Relaxed surfaces of CaSc2O4 (Pnma)

Miller indices refer to the conventional cell with roughly a = 9.5 Å, b = 3.1 Å, c = 11.1 Å. A slab's termination, or an adsorbate's site, needn't be the most stable one. Unless it was free, the lattice is the bulk crystal's, which may come from another functional.

A (001) slab (4 Ca, 16 O and 8 Sc atoms), relaxed in r2SCAN+rVV10:
28
Lattice="3.1313 0 0 0 9.4004 0 0 0 25.336" pbc="T T F"
O 0.783 4.802 7.714
O 2.348 1.953 8.265
Ca 0.783 6.872 8.431
Sc 2.348 3.989 8.647
Sc 0.783 0.779 8.673
O 2.348 8.62 8.723
O 2.348 5.953 9.839
O 0.783 3.543 10.252
O 0.783 0.628 10.653
Sc 2.348 8.613 11.104
Sc 0.783 5.372 11.199
Ca 2.348 2.348 11.514
O 0.783 7.422 11.85
O 2.348 4.887 12.44
O 2.348 0.186 12.896
O 0.783 2.722 13.486
Ca 2.348 7.049 13.822
Sc 0.783 0.672 14.137
Sc 2.348 3.913 14.232
O 0.783 5.328 14.683
O 0.783 8.243 15.084
O 2.348 1.253 15.497
O 2.348 3.92 16.613
Sc 0.783 5.479 16.663
Sc 2.348 8.689 16.689
Ca 0.783 2.172 16.905
O 2.348 6.654 17.071
O 0.783 0.101 17.622

A (100) slab (8 Ca, 32 O and 16 Sc atoms), relaxed in r2SCAN+rVV10:
56
Lattice="3.1313 0 0 0 11.0674 0 0 0 33.7205" pbc="T T F"
Ca 2.348 1.81 7.79
O 0.783 3.445 7.927
O 0.783 0.221 8.478
Sc 2.348 4.341 9.09
O 2.348 6.32 9.065
Sc 2.348 9.905 9.175
O 0.783 8.779 9.637
O 2.348 2.326 10.045
Sc 0.783 6.773 10.271
O 0.783 4.662 10.549
Sc 0.783 1.213 10.661
O 2.348 10.797 10.955
O 2.348 7.453 11.736
Ca 0.783 9.276 12.133
Ca 2.348 3.894 12.177
O 0.783 1.907 12.566
O 0.783 5.262 13.347
Sc 2.348 6.719 13.7
O 2.348 10.246 13.746
Sc 2.348 1.259 13.89
O 0.783 7.935 14.276
O 2.348 3.147 14.732
Sc 0.783 9.83 15.163
O 0.783 0.847 15.275
Sc 0.783 4.366 15.265
O 2.348 5.811 15.665
O 2.348 9.169 16.45
Ca 0.783 7.237 16.773
Ca 2.348 1.703 16.948
O 0.783 3.635 17.271
O 0.783 0.277 18.056
O 2.348 6.381 18.446
Sc 2.348 9.9 18.455
Sc 2.348 4.296 18.557
O 0.783 8.681 18.988
O 2.348 2.402 19.444
Sc 0.783 6.793 19.83
Sc 0.783 1.185 20.021
O 0.783 4.712 19.975
O 2.348 10.796 20.373
O 2.348 7.44 21.155
Ca 0.783 9.427 21.543
Ca 2.348 3.742 21.588
O 0.783 1.92 21.984
O 0.783 5.263 22.765
Sc 2.348 6.746 23.06
O 2.348 10.195 23.171
Sc 2.348 1.239 23.45
O 0.783 7.86 23.675
O 2.348 3.245 24.083
Sc 0.783 4.371 24.545
Sc 0.783 9.875 24.63
O 0.783 0.787 24.655
O 2.348 5.755 25.242
O 2.348 8.978 25.793
Ca 0.783 7.344 25.931

A (302) slab (16 Ca, 64 O and 32 Sc atoms), relaxed in r2SCAN+rVV10 with the first 44 atoms held:
112
Lattice="3.1313 0 0 0 38.1558 0 0 0 25.7616" pbc="T T F"
O 2.348 17.565 11.042
Ca 0.783 19.367 11.322
Sc 0.783 35.089 11.347
Ca 2.348 0.339 11.409
Sc 0.783 16.1 11.392
Sc 2.348 22.491 11.449
Sc 2.348 3.406 11.548
Sc 0.783 6.225 11.487
O 2.348 14.779 11.504
O 0.783 33.008 11.531
Ca 0.783 9.292 11.626
Sc 0.783 25.295 11.586
Sc 2.348 31.687 11.643
Sc 2.348 12.697 11.688
Ca 2.348 28.419 11.713
O 0.783 30.222 11.993
O 2.348 7.441 12.28
O 0.783 21.715 12.524
O 0.783 4.453 12.585
O 2.348 10.845 12.642
O 2.348 24.242 12.663
O 2.348 35.143 12.798
O 0.783 26.906 12.963
O 0.783 13.048 13.119
O 0.783 37.808 13.099
O 2.348 2.178 13.238
O 2.348 19.44 13.177
O 0.783 16.452 13.481
O 2.348 31.827 13.769
Ca 0.783 33.63 14.049
Sc 0.783 11.196 14.074
Ca 2.348 14.601 14.136
Sc 0.783 30.362 14.119
Sc 0.783 20.487 14.214
O 2.348 29.041 14.231
Sc 2.348 36.754 14.175
Sc 0.783 1.402 14.313
O 0.783 9.115 14.257
Sc 2.348 17.669 14.274
Ca 2.348 4.526 14.439
Sc 2.348 7.794 14.37
Ca 0.783 23.555 14.352
Sc 2.348 26.96 14.415
O 0.783 6.328 14.72
O 0.783 9.303 7.785
O 2.348 29.118 7.87
O 2.348 12.204 8.006
O 2.348 22.043 7.951
O 0.783 35.565 7.957
O 0.783 25.983 8.165
O 2.348 3.295 8.289
O 2.348 0.517 8.647
Ca 2.348 24.279 8.637
Sc 0.783 1.772 8.663
Sc 2.348 8.462 8.723
Sc 0.783 11.176 8.677
O 0.783 18.831 8.731
Ca 0.783 4.855 8.779
Sc 0.783 21.147 8.781
Sc 2.348 27.234 8.761
Sc 0.783 29.972 8.795
Sc 2.348 36.434 8.831
Sc 2.348 17.585 9.007
Ca 0.783 33.393 8.975
Ca 2.348 14.119 9.082
O 0.783 16.011 9.148
O 2.348 31.478 9.375
O 0.783 7.227 9.581
O 0.783 28.322 9.923
O 2.348 9.987 9.99
O 2.348 34.647 10.014
O 0.783 23.378 10.237
O 0.783 12.732 10.281
O 2.348 20.73 10.274
O 0.783 36.963 10.439
O 2.348 5.152 10.488
O 2.348 26.014 10.531
O 0.783 2.241 10.682
O 2.348 21.653 15.079
O 0.783 36.035 15.231
O 0.783 18.741 15.274
O 2.348 25.086 15.323
O 2.348 0.515 15.525
O 0.783 3.163 15.487
O 2.348 11.161 15.48
O 0.783 27.402 15.747
O 0.783 13.906 15.771
O 2.348 33.727 15.839
O 2.348 16.666 16.18
O 0.783 30.571 16.386
O 2.348 7.882 16.614
Ca 0.783 9.774 16.68
Sc 0.783 6.308 16.755
Ca 2.348 28.656 16.786
Sc 0.783 25.615 16.93
Sc 2.348 2.746 16.981
O 2.348 5.062 17.03
Sc 0.783 15.431 17.039
Ca 2.348 19.038 16.982
Sc 2.348 32.077 16.967
Sc 0.783 34.815 17
Sc 2.348 12.717 17.085
Sc 2.348 22.122 17.099
O 0.783 23.376 17.114
Ca 0.783 37.77 17.124
O 0.783 20.599 17.473
O 2.348 36.066 17.597
O 0.783 1.85 17.811
O 0.783 11.689 17.755
O 2.348 26.484 17.805
O 0.783 32.932 17.891
O 2.348 14.59 17.976

A (001) slab (8 Ca, 32 O and 16 Sc atoms), relaxed in r2SCAN+rVV10 with the first 32 atoms held:
56
Lattice="3.1313 0 0 0 9.4004 0 0 0 36.4035" pbc="T T F"
O 0.783 7.443 11.81
O 2.348 4.898 12.292
O 2.348 0.198 13.044
O 0.783 2.743 13.526
Ca 2.348 7.1 13.743
Sc 0.783 0.751 14.249
Sc 2.348 4.032 14.194
O 0.783 5.45 14.594
O 0.783 8.232 15.174
O 2.348 1.168 15.696
O 2.348 3.95 16.276
Sc 2.348 8.65 16.621
Sc 0.783 5.368 16.676
Ca 0.783 2.3 17.126
O 2.348 6.658 17.344
O 0.783 9.203 17.826
O 0.783 4.503 18.577
O 2.348 1.958 19.06
Ca 0.783 7 19.277
Sc 0.783 0.668 19.727
Sc 2.348 3.949 19.782
O 2.348 8.65 20.128
O 2.348 5.868 20.707
O 0.783 3.532 21.23
O 0.783 0.75 21.81
Sc 0.783 5.451 22.155
Sc 2.348 8.732 22.21
Ca 2.348 2.4 22.66
O 0.783 7.443 22.878
O 2.348 4.898 23.36
O 2.348 0.198 24.111
O 0.783 2.743 24.593
O 0.783 4.873 7.646
O 2.348 1.997 8.222
Ca 0.783 6.948 8.404
Sc 2.348 4.048 8.571
Sc 0.783 0.878 8.736
O 2.348 8.707 8.82
O 2.348 5.983 9.744
O 0.783 3.564 10.174
O 0.783 0.717 10.739
Sc 0.783 5.41 11.102
Sc 2.348 8.709 11.144
Ca 2.348 2.457 11.537
Ca 2.348 7.157 24.866
Sc 0.783 0.71 25.301
Sc 2.348 4.009 25.26
O 0.783 5.417 25.665
O 0.783 8.264 26.23
O 2.348 1.283 26.66
O 2.348 4.007 27.584
Sc 0.783 5.578 27.668
Sc 2.348 8.748 27.833
Ca 0.783 2.248 28
O 2.348 6.697 28.182
O 0.783 0.173 28.758
